Relaxed structures: amorphous Sb20In18Te62

A learned potential made each cell by melting and quenching, and DFT then relaxed it at 0 K.

A cell of the glass, with its volume free (18 In, 20 Sb and 62 Te atoms), relaxed in r2SCAN+rVV10:
100
Lattice="15.2353 0 0 0 15.2353 0 0 0 15.2353" pbc="T T T"
Te 0.35 10.279 0.327
Te 5.282 2.927 0.672
Te 1.055 2.854 0.813
Te 10.271 13.586 0.765
Te 3.369 6.834 0.928
Te 14.352 6.816 0.939
Sb 6.381 5.75 0.999
Te 13.152 11.61 0.979
Sb 5.338 15.026 1.186
In 9.196 11.046 1.359
Te 5.18 12.141 1.68
Te 10.968 9.026 1.989
Te 11.111 2.378 2.125
In 3.095 4.29 2.19
Sb 14.238 4.371 2.312
Te 8.761 4.75 2.354
Te 13.241 0.543 2.508
Te 0.525 13.641 2.902
In 9.741 0.013 2.971
Sb 0.968 7.916 3.045
Te 6.564 8.091 2.976
Te 7.338 11.563 3.385
Te 2.826 15.17 3.457
Te 6.989 0.177 3.629
In 9.342 7.503 3.666
In 7.224 2.968 3.932
Te 3.646 10.232 3.944
Te 0.873 5.282 4.232
In 1.108 11.317 4.498
Te 4.56 3.768 4.627
Te 11.845 6.065 4.609
Te 14.312 9.443 4.573
Te 14.481 1.644 4.74
In 5.203 6.492 4.883
Sb 11.473 3.107 5.263
Te 12.172 12.994 5.398
Te 2.934 7.998 5.584
Te 10.506 0.156 5.754
Te 10.369 9.355 5.982
Te 8.792 2.881 6.298
In 2.758 15.169 6.295
Sb 8.147 13.043 6.568
In 14.208 14.724 6.56
Te 5.329 12.407 6.708
Te 7.318 6.638 6.804
Te 6.296 9.421 6.917
Te 1.171 12.855 6.979
Sb 11.19 6.753 7.309
Te 5.133 1.037 7.417
Sb 14.627 4.561 7.599
Te 1.067 1.545 8.005
Sb 8.767 10.491 8.007
Te 11.992 3.643 8.094
Te 3.366 5.272 8.084
Te 13.881 7.277 8.115
Sb 11.494 12.523 8.252
Te 13.582 10.68 8.436
Te 8.419 14.56 8.966
Te 12.724 14.958 9.029
Te 2.277 9.528 9.084
In 5.696 13.801 9.2
Sb 3.99 2.817 9.415
In 5.032 9.633 9.505
In 6.994 6.151 9.602
Sb 0.566 14.538 9.898
Te 6.843 3.395 10.035
Te 9.436 7.538 10.1
Te 0.249 4.256 10.259
In 2.714 6.542 10.564
Te 3.269 13.72 10.744
Te 6.63 11.49 10.861
Sb 13.174 10.201 11.21
Te 5.314 7.547 11.346
Te 10.339 4.066 11.415
Sb 13.646 6.173 11.419
In 2.18 11.136 11.396
Te 10.825 11.674 11.575
Sb 13.447 2.178 11.659
Te 14.883 12.297 12.066
Sb 9.817 1.323 12.152
Te 5.542 0.67 12.308
Te 0.646 0.839 12.308
In 9.519 9.253 12.345
Te 0.713 7.619 12.389
Te 3.328 4.314 12.531
In 6.198 3.458 12.975
Te 12.123 0.341 13.386
Te 13.675 4.236 13.61
Te 7.683 5.978 13.645
Te 11.607 7.703 13.62
Te 3.412 9.933 13.645
Sb 5.588 11.743 13.685
In 3.145 1.538 14.009
Sb 10.477 5.143 14.057
Sb 7.345 14.712 14.209
In 1.386 5.503 14.473
Te 7.631 9.78 14.461
Te 8.522 2.063 14.553
Te 3.14 13.804 14.749
Sb 0.229 13.061 15.188

A cell of the glass, with its volume free (18 In, 20 Sb and 62 Te atoms), relaxed in r2SCAN+rVV10:
100
Lattice="15.2661 0 0 0 15.2661 0 0 0 15.2661" pbc="T T T"
In 9.558 7.286 0.003
Te 1.985 1.287 0.093
In 11.178 14.634 0.083
Sb 5.838 5.794 0.424
Te 12.286 7.968 0.5
Te 4.511 10.983 1.038
Sb 1.534 5.121 1.099
In 6.504 12.946 1.108
Te 13.708 15.185 1.266
Te 0.689 7.741 1.469
Te 5.078 0.046 1.736
In 13.251 2.657 1.696
Te 10.46 3.26 1.813
Te 4.691 3.95 2.301
Te 8.263 6.175 2.347
Sb 2.742 12.835 2.333
Te 9.628 0.14 2.428
Te 14.251 11.346 2.516
Sb 7.181 1.824 2.68
Te 4.421 8.142 2.655
Te 1.652 2.105 2.757
Sb 7.187 8.721 3.094
Te 8.487 12.888 3.097
In 12.374 7.451 3.274
Sb 1.425 10.691 3.745
Te 10.696 9.711 3.817
Te 15.046 7.272 4.108
Te 3.925 5.85 4.208
In 13.748 15.235 4.199
Te 1.304 15.038 4.311
Te 13.667 2.862 4.474
Sb 6.427 14.853 4.468
Sb 10.609 3.078 4.67
Sb 12.931 11.007 5.043
Te 7.7 3.871 5.196
Te 11.739 13.548 5.169
Te 11.183 5.813 5.268
Te 4.611 1.723 5.713
Te 6.941 7.6 5.75
Te 5.423 11.77 5.653
Te 0.759 12.251 6.066
Sb 9.664 8.172 6.448
Te 8.736 0.117 6.549
Te 2.897 8.345 6.582
Te 1.327 4.18 6.749
Te 8.946 11.241 6.996
In 3.286 12.892 7.088
Te 13.899 7.391 7.236
Sb 7.01 2.257 7.395
Sb 5.323 9.598 7.535
Te 14.125 15.251 7.795
Te 3.486 0.378 7.925
Te 12.257 3.793 8.085
In 0.96 1.747 8.181
In 3.153 5.867 8.173
Te 11.496 11.245 8.175
Te 5.849 5.33 8.314
In 0.704 8.793 8.521
In 8.327 13.455 8.673
In 14.791 5.122 8.985
Sb 12.034 1.225 9.235
Te 9.384 7.288 9.333
Te 3.621 11.335 9.432
Sb 11.999 8.772 9.624
Te 14.49 10.899 9.733
Te 6.172 14.543 10.036
Te 8.769 2.911 10.185
In 10.862 5.043 10.396
Te 1.767 6.9 10.408
Te 0.552 2.95 10.746
Te 7.556 10.264 10.675
Te 10.273 13.761 10.739
In 6.179 4.162 10.883
Sb 5.367 8.36 10.886
Te 4.221 2.251 11.341
Te 13.305 6.323 11.315
Sb 1.515 13.365 11.335
Te 13.316 1.998 11.649
Sb 1.574 10.43 11.721
Sb 5.534 12.245 11.752
Sb 8.513 0.422 11.906
Te 11.296 9.318 12.398
Te 6.67 6.417 12.469
Sb 13.076 11.718 12.815
Te 4.156 9.646 13.105
In 9.023 10.861 13.203
Te 3.478 13.942 13.293
Te 14.87 14.284 13.263
Te 9.988 5.117 13.5
Te 10.71 1.431 13.593
Te 7.582 13.298 13.773
In 12.666 5.727 14.041
In 4.005 2.876 14.062
Te 3.129 5.672 14.115
Te 15.232 10.324 14.121
Te 6.767 3.254 14.676
Te 14.63 3.865 14.784
Te 7.596 9.211 14.997
In 1.32 12.897 15.095
Te 11.31 11.855 15.158

A cell of the glass, with its volume free (18 In, 20 Sb and 62 Te atoms), relaxed in r2SCAN+rVV10:
100
Lattice="15.1791 0 0 0 15.1791 0 0 0 15.1791" pbc="T T T"
Te 2.365 7.903 0.162
Te 3.189 14.085 0.317
In 14.68 7.277 0.624
Te 10.765 5.694 0.878
Te 0.097 4.594 1.104
Te 5.947 7.076 1.051
Te 6.961 0.52 1.21
Te 9.944 9.373 1.439
Te 10.508 13.754 1.392
Sb 8.475 11.806 1.617
In 12.787 3.81 1.919
Te 0.278 11.478 1.995
Sb 1.934 0.818 2.085
Sb 7.407 4.928 2.086
Te 3.909 10.701 2.101
Sb 12.565 10.894 2.342
Sb 5.346 13.661 2.317
Te 14.699 14.515 2.451
Te 13.816 8.394 3.087
In 5.094 8.442 3.293
Te 5.086 3.609 3.362
In 11.204 7.194 3.455
In 10.78 0.166 3.803
Te 13.39 1.536 3.755
Te 9.326 2.551 4.184
Te 3.488 14.925 4.327
In 6.759 1.479 4.393
In 3.245 12.049 4.497
Te 12.158 4.681 4.64
Te 8.56 6.675 4.568
Te 2.807 7.224 4.621
Sb 9.87 11.372 4.935
Te 7.415 13.883 4.917
Te 1.538 3.115 5.124
Te 7.12 9.183 5.093
Te 12.028 13.182 5.26
Te 0.882 11.069 5.718
In 3.858 4.781 5.848
Te 11.481 9.147 5.814
In 14.531 4.647 6.107
Te 5.113 11.118 6.449
In 2.966 9.233 6.595
Te 6.266 6.101 7.071
Te 5.813 1.815 7.196
Te 14.619 14.855 7.161
Sb 7.985 3.672 7.418
Te 14.787 7.209 7.535
Sb 9.477 7.954 7.476
In 7.452 14.568 7.724
Te 9.188 11.795 7.773
Te 10.816 5.489 7.866
Te 9.832 1.04 7.993
Sb 1.34 1.634 8.13
Sb 0.684 12.621 8.239
Te 3.406 14.605 8.158
Sb 11.533 13.322 8.279
Te 13.413 11.09 8.388
Te 13.954 3.339 8.62
Te 3.292 4.266 8.721
In 0.778 5.277 9.332
Te 2.658 8.596 9.31
In 4.899 6.747 9.527
Sb 12.776 6.673 9.675
Te 6.848 9.21 9.773
Te 10.962 8.823 9.92
Sb 4.59 10.941 9.92
Te 7.303 3.889 10.206
Te 6.57 13.355 10.185
In 9.633 2.085 10.604
Sb 9.006 6.303 10.783
Sb 3.894 14.433 10.935
Te 12.536 0.804 11.02
Te 10.412 12.484 11.003
Te 1.376 1.293 11.087
Sb 13.167 11.195 11.484
Te 0.232 13.089 11.56
Te 5.299 1.584 11.819
Te 10.954 4.407 11.755
Te 14.312 8.468 11.914
In 2.986 3.497 12.234
Te 0.651 5.342 12.151
Te 4.771 5.959 12.279
Sb 2.425 7.663 12.519
In 6.934 9.597 12.655
Te 8.737 0.559 12.807
Te 4.272 10.537 12.781
Sb 14.226 1.881 13.015
Sb 11.231 14.374 13.004
Te 8.348 7.273 13.417
Sb 10.621 9.646 13.732
Te 8.428 11.838 13.858
Te 12.452 7.153 13.96
Te 14.897 14.435 13.961
In 9.758 3.096 14.121
Te 12.714 11.51 14.47
Te 7.115 3.817 14.571
In 4.887 1.247 14.655
Te 0.201 10.093 14.714
Te 11.99 1.723 15.137
Te 3.106 3.315 15.08

A cell of the glass, with its volume free (18 In, 20 Sb and 62 Te atoms), relaxed in r2SCAN+rVV10:
100
Lattice="15.3455 0 0 0 15.3455 0 0 0 15.3455" pbc="T T T"
Te 11.77 6.765 0.334
Te 13.108 1.033 0.443
Te 6.295 4.586 0.917
Te 3.101 1.508 0.989
Te 4.814 8.742 1.296
Te 3.777 12.854 1.405
Te 8.768 8.608 1.581
Te 0.422 10.298 1.603
Te 9.439 0.498 1.917
Te 2.964 5.496 2.012
Te 14.231 4.055 2.058
Te 15.236 14.368 2.059
In 0.606 1.877 2.393
Te 7.021 12.309 2.461
Te 9.469 4.792 2.93
Te 11.775 12.08 2.868
Te 0.457 6.188 2.999
In 2.595 10.984 3.325
Te 5.337 2.136 3.43
Sb 6.878 9.636 3.378
In 9.402 13.465 3.403
In 10.6 9.63 3.454
In 8.234 2.366 3.634
Te 12.511 7.566 3.786
Sb 2.606 14.728 3.752
In 4.27 4.627 4.352
Sb 11.664 4.561 4.647
Te 2.839 8.544 4.824
Te 6.602 6.34 4.894
Te 5.467 14.648 4.968
Te 13.43 14.647 4.981
Te 1.492 1.658 5.145
Te 1.754 12.665 5.438
Te 11.036 1.863 5.453
Te 14.326 10.655 5.501
Te 9.01 9.466 5.843
Te 9.477 14.083 6.206
Te 5.3 12.044 6.26
Sb 12.574 8.573 6.423
Sb 12.118 12.62 6.406
Te 7.908 1.971 6.479
Sb 5.004 1.632 6.619
In 4.621 7.199 6.747
Te 2.977 4.942 6.822
In 7.898 4.799 6.903
In 1.021 9.303 6.871
In 7.994 11.845 7.039
Sb 14.909 0.246 7.175
Te 10.604 5.599 7.248
Te 14.783 6.889 7.176
Te 14.28 2.971 7.756
In 11.485 2.934 8.03
Sb 3.614 13.035 8.735
Te 5.092 8.983 8.817
Te 12.922 13.978 8.856
Te 6.205 4.735 9.149
Te 5.191 0.302 9.23
Te 1.77 10.59 9.277
Sb 2.433 1.016 9.362
Te 9.139 8.368 9.459
Te 12.851 9.982 9.577
Te 8.006 12.625 9.772
In 14.338 7.644 9.949
Te 9.744 1.781 10.058
In 14.835 12.132 10.088
Sb 6.72 7.521 10.641
Sb 5.512 11.693 10.645
Te 1.565 6.905 10.751
Te 1.832 14.061 10.946
Te 2.973 3.184 11.048
Sb 0.404 4.338 11.026
Te 12.486 5.654 11.018
In 7.938 3.802 11.154
Te 14.055 1.185 11.251
Sb 11.461 11.869 11.645
In 10.38 7.445 11.736
In 11.487 1.125 12.259
Sb 7.945 14.964 12.507
Te 5.92 2.31 12.619
Te 7.129 9.561 12.84
Te 13.947 12.424 12.81
Te 5.508 13.54 12.859
Te 4.374 6.582 13.075
Te 8.89 5.505 13.185
Te 2.96 10.582 13.326
Te 14.883 8.308 13.392
Te 10.708 9.746 13.479
Te 10.48 14.027 13.56
In 15.06 1.479 13.816
In 13.043 5.127 13.809
Te 0.391 4.295 13.94
Te 2.242 0.195 13.997
Sb 4.292 4.039 14.44
Te 11.302 2.862 14.506
Sb 6.612 7.211 14.736
Te 7.488 1.255 14.799
Sb 5.389 10.951 14.799
Sb 1.844 8.635 15.092
Sb 12.958 9.269 15.193
Sb 1.285 12.947 15.305

A cell of the glass, with its volume free (18 In, 20 Sb and 62 Te atoms), relaxed in r2SCAN+rVV10:
100
Lattice="15.2529 0 0 0 15.2529 0 0 0 15.2529" pbc="T T T"
Sb 11.354 0.477 0.173
Sb 2.796 9.28 0.454
Te 1.754 0.07 0.563
Sb 1.119 11.546 0.93
Te 9.87 11.671 1.111
Te 13.691 1.811 1.195
In 2.276 2.752 1.196
Te 10.425 4.085 1.41
Te 5.15 2.685 1.533
Te 13.854 10.375 1.51
Sb 3.7 13.174 1.709
In 8.247 5.901 1.98
Te 1.797 6.884 1.955
Sb 11.858 13.475 2.001
Te 5.327 6.744 2.144
Te 6.37 14.181 2.068
Sb 7.111 11.247 2.331
Sb 11.049 9.255 2.414
Sb 12.874 4.328 2.747
Te 4.219 10.32 2.744
In 14.681 7.983 2.995
Te 1.446 4.216 3.43
Te 8.539 8.446 3.352
Te 9.997 14.814 3.656
Sb 4.802 4.397 3.858
Te 12.35 6.96 4.079
Te 7.753 4.134 4.228
Te 14.428 14.368 4.151
Te 2.898 13.264 4.492
Sb 2.138 0.791 4.685
In 5.659 14.187 4.962
Te 0.597 9.501 5.092
In 12.217 0.579 5.17
Te 11.669 10.636 5.342
Te 7.19 11.773 5.269
Te 12.642 3.278 5.419
In 14.237 11.861 5.423
Te 4.774 1.607 5.504
In 9.864 12.715 5.879
Te 3.192 6.461 6.123
In 7.853 6.024 6.313
Te 6.348 8.398 6.736
Te 8.321 0.776 6.842
Sb 1.49 4.373 7.082
Te 3.057 10.746 7.121
Te 1.177 0.493 7.308
Te 10.267 6.925 7.458
Te 14.469 5.981 7.602
Te 10.982 14.773 7.594
Te 6.195 4.244 7.871
In 15.024 9.06 7.903
Te 0.31 12.025 7.997
Te 5.298 13.922 8.189
Te 11.031 3.202 8.529
In 8.506 8.951 8.533
Sb 4.594 6.591 8.591
Te 9.068 11.672 8.791
Sb 3.493 0.842 8.916
Te 13.273 13.471 9.174
Te 2.108 8.454 9.475
Sb 3.625 12.061 9.515
In 8.253 1.322 9.568
Te 2.841 4.32 9.593
Te 12.83 8.735 9.585
In 13.357 4.441 9.738
In 11.692 11.226 9.793
In 9.844 5.565 10.003
Te 14.934 2.267 10.296
Te 7.401 3.971 10.427
Te 5.612 10.376 10.525
Te 1.865 14.776 10.836
Te 10.842 1.498 10.873
Te 8.15 7.75 11.097
Te 6.337 0.047 11.212
Sb 1.418 6.279 11.225
Te 12.044 5.787 11.834
Te 1.229 10.497 11.831
Te 4.005 6.843 12.327
Sb 7.049 12.419 12.549
Te 11.195 11.348 12.682
Te 4.113 2.785 12.889
Te 9.254 3.09 12.869
In 4.02 9.761 12.904
Sb 14.773 1.748 13.043
Te 12.648 14.905 13.072
In 9.344 9.202 13.235
In 3.144 0.147 13.285
Te 0.131 8.249 13.393
Sb 7.244 1.186 13.687
Te 0.358 12.486 13.666
Te 4.509 12.859 13.77
Sb 12.747 3.606 14.038
Te 1.651 4.064 13.999
In 12.961 9.565 14.073
Te 8.807 14.191 14.191
Te 7.621 5.463 14.388
Te 6.897 10.079 14.428
Sb 4.876 5.023 14.994
Te 11.003 7.701 15.017
Te 14.475 5.631 15.052

A cell of the glass, with its volume free (18 In, 20 Sb and 62 Te atoms), relaxed in r2SCAN+rVV10:
100
Lattice="15.3006 0 0 0 15.3006 0 0 0 15.3006" pbc="T T T"
Te 5.412 8.757 0.198
Te 11.755 3.839 0.817
Te 8.462 6.375 0.808
Te 5.896 5.36 1.038
In 2.761 9.36 1.349
In 8.162 15.26 1.347
Sb 11.442 12.212 1.496
Te 5.561 14.43 1.619
In 0.702 4.174 1.725
Te 3.049 2.729 1.789
Sb 12.599 14.971 1.82
Sb 9.144 3.866 1.946
Te 15.267 6.865 1.885
Te 11.587 8.243 2.149
Te 7.137 10.159 2.123
Te 15.201 13.831 2.115
Te 2.885 11.954 2.559
In 1.291 0.872 2.947
Sb 12.874 5.996 3.19
Te 9.891 0.851 3.351
Te 2.713 7.404 3.366
Te 14.352 2.617 3.491
Te 9.659 12.013 3.683
In 9.436 9.018 3.853
In 5.547 0.388 4.083
Te 14.489 10.167 4.125
In 5.569 11.972 4.196
Te 5.953 3.166 4.351
Te 9.955 4.889 4.532
Te 7.554 6.984 4.721
Sb 1.113 12.187 4.728
Te 5.032 8.437 4.764
Te 2.852 15.278 5.143
In 0.167 3.967 5.682
Te 2.823 4.992 5.661
Sb 12.559 11.508 5.862
Te 13.183 15.298 5.949
Te 13.725 6.189 6.039
Sb 9.187 0.685 6.213
Sb 8.067 3.39 6.176
Te 6.836 14.426 6.201
Te 11.248 9.018 6.296
Sb 0.514 8.199 6.38
Sb 3.636 2.42 6.683
Te 6.986 10.497 6.889
Te 2.67 10.809 6.873
Te 12.054 2.507 7.043
In 4.694 8.572 7.719
Sb 15.182 14.922 7.842
Te 0.882 2.418 7.916
In 9.481 10.242 8.159
Te 14.053 11.591 8.25
Sb 3.6 13.169 8.219
Te 2.284 6.754 8.306
Te 10.464 4.918 8.361
Te 10.132 12.93 8.543
Te 6.885 6.793 8.558
Sb 14.182 8.8 8.736
Te 5.647 4.19 8.956
Sb 6.232 12.153 9.168
Te 8.804 0.965 9.443
In 11.612 1.303 9.54
Te 4.61 1.237 9.552
Te 14.223 5.371 9.698
In 8.319 3.713 9.864
Te 13.522 14.675 10.124
Te 9.983 8.614 10.338
Te 1.279 8.768 10.324
Te 4.879 9.95 10.335
Te 2.036 12.576 10.485
Sb 11.675 5.685 10.827
Te 0.769 1.472 11.243
Sb 2.939 3.301 11.178
Sb 6.914 7.856 11.224
Te 9.878 13.054 11.309
Sb 6.543 1.171 11.823
Te 12.263 2.996 11.751
In 0.008 6.756 11.937
In 11.074 10.627 12.043
Sb 3.079 14.726 11.965
Te 13.866 11.036 12.064
Te 5.927 13.751 12.212
Te 8.395 5.17 12.299
Te 4.342 6.946 12.39
Te 4.413 2.374 13.437
Te 1.832 5.135 13.436
In 5.858 4.894 13.581
Te 13.17 7.207 13.66
In 0.163 0.867 13.942
In 10.975 2.066 14.092
Te 1.576 9.503 14.115
Te 5.373 11.258 14.085
Te 12.79 15.057 14.198
Te 10.051 9.298 14.301
Te 8.201 1.921 14.545
Te 14.889 3.649 14.465
Sb 14.101 9.747 14.535
Te 1.909 14.074 14.472
In 8.042 11.097 14.873
Te 9.62 13.427 14.975
